Relaxed crystal structures

NaNbO2 (P63/mmc), relaxed in r2SCAN+rVV10:
{"group": "P6_3/mmc", "cell": {"a": 2.95, "c": 11.453}, "sites": [["Na", "2a", 0, 0, 0], ["Nb", "2d", "2/3", "1/3", 0.25], ["O", "4f", "1/3", "2/3", 0.1363]]}

KNi2NbO6 (P312), relaxed in r2SCAN+rVV10:
{"group": "P312", "cell": {"a": 5.054, "c": 6.301}, "sites": [["Ni", "1a", 0, 0, 0], ["Ni", "1c", "1/3", "2/3", 0], ["Nb", "1e", "2/3", "1/3", 0], ["K", "1b", 0, 0, 0.5], ["O", "6l", 0.3422, 0.9822, 0.1628]]}

KNb2O4 (Pmm2), relaxed in r2SCAN+rVV10:
{"group": "Pmm2", "cell": {"a": 5.899, "b": 6.681, "c": 5.098}, "sites": [["Nb", "1a", 0, 0, 0], ["Nb", "1c", 0.5, 0, 0.0104], ["Nb", "2e", 0.2448, 0, 0.5008], ["O", "2g", 0, 0.1834, 0.3352], ["O", "2h", 0.5, 0.1825, 0.342], ["O", "4i", 0.2531, 0.1843, 0.837], ["K", "1b", 0, 0.5, 0.0331], ["K", "1d", 0.5, 0.5, 0.6447]]}

KNb2O4 (Pmm2), relaxed in r2SCAN:
{"group": "Pmm2", "cell": {"a": 5.914, "b": 6.736, "c": 5.109}, "sites": [["Nb", "1a", 0, 0, 0], ["Nb", "1c", 0.5, 0, 0.0112], ["Nb", "2e", 0.2446, 0, 0.5012], ["O", "2g", 0, 0.1818, 0.3354], ["O", "2h", 0.5, 0.1809, 0.343], ["O", "4i", 0.2533, 0.1827, 0.8376], ["K", "1b", 0, 0.5, 0.0363], ["K", "1d", 0.5, 0.5, 0.6434]]}

Rb2Pt3Nb2O12 (C2/m), relaxed in r2SCAN+rVV10:
{"group": "C2/m", "cell": {"a": 13.807, "b": 9.363, "c": 5.355, "beta": 113.99}, "sites": [["Nb", "4h", 0, 0.1572, 0.5], ["Pt", "4g", 0, 0.3382, 0], ["Pt", "2d", 0, 0.5, 0.5], ["O", "4i", 0.0928, 0, 0.5024], ["O", "8j", 0.0772, 0.1922, 0.8857], ["O", "8j", 0.0797, 0.3378, 0.4125], ["O", "4i", 0.0791, 0.5, 0.9083], ["Rb", "4i", 0.2298, 0, 0.21]]}

Sr2NbO3N (Cmcm), relaxed in r2SCAN+rVV10:
{"group": "Cmcm", "cell": {"a": 12.47, "b": 5.771, "c": 5.705}, "sites": [["Nb", "4c", 0, 0.2313, 0.25], ["N", "4a", 0, 0, 0], ["O", "4b", 0, 0.5, 0], ["O", "8g", 0.1613, 0.2744, 0.25], ["Sr", "8g", 0.3559, 0.2279, 0.25]]}

KNb3O6 (P6322), relaxed in r2SCAN+rVV10:
{"group": "P6_322", "cell": {"a": 5.1, "c": 13.47}, "sites": [["Nb", "6g", 0.324, 0, 0], ["O", "12i", 0.6612, -0.0011, 0.0899], ["K", "2c", "1/3", "2/3", 0.25]]}

KNb2O3N (Pmm2), relaxed in r2SCAN+rVV10:
{"group": "Pmm2", "cell": {"a": 5.921, "b": 6.73, "c": 5.17}, "sites": [["Nb", "1a", 0, 0, 0], ["Nb", "1c", 0.5, 0, 0.0165], ["Nb", "2e", 0.2548, 0, 0.498], ["O", "2g", 0, 0.1777, 0.3237], ["N", "2h", 0.5, 0.1825, 0.3306], ["O", "4i", 0.2419, 0.1804, 0.8334], ["K", "1b", 0, 0.5, 0.0494], ["K", "1d", 0.5, 0.5, 0.6615]]}

KNb2O3N (Pm), no spin, relaxed in r2SCAN+rVV10:
{"group": "Pm", "cell": {"a": 5.355, "b": 6.16, "c": 6.583, "beta": 98.86}, "sites": [["Nb", "1a", -0.1117, 0, -0.0309], ["Nb", "1b", 0, 0.5, 0], ["Nb", "2c", 0.4224, 0.2699, 0.0071], ["O", "1a", 0.3147, 0, 0.1441], ["N", "1b", 0.3665, 0.5, 0.2113], ["O", "2c", 0.8286, 0.2451, 0.1571], ["N", "1a", 0.577, 0, 0.8161], ["O", "1b", 0.5914, 0.5, 0.8493], ["O", "2c", 0.0709, 0.2386, 0.8188], ["K", "1a", 0.1767, 0, 0.4971], ["K", "1b", 0.7705, 0.5, 0.4934]]}
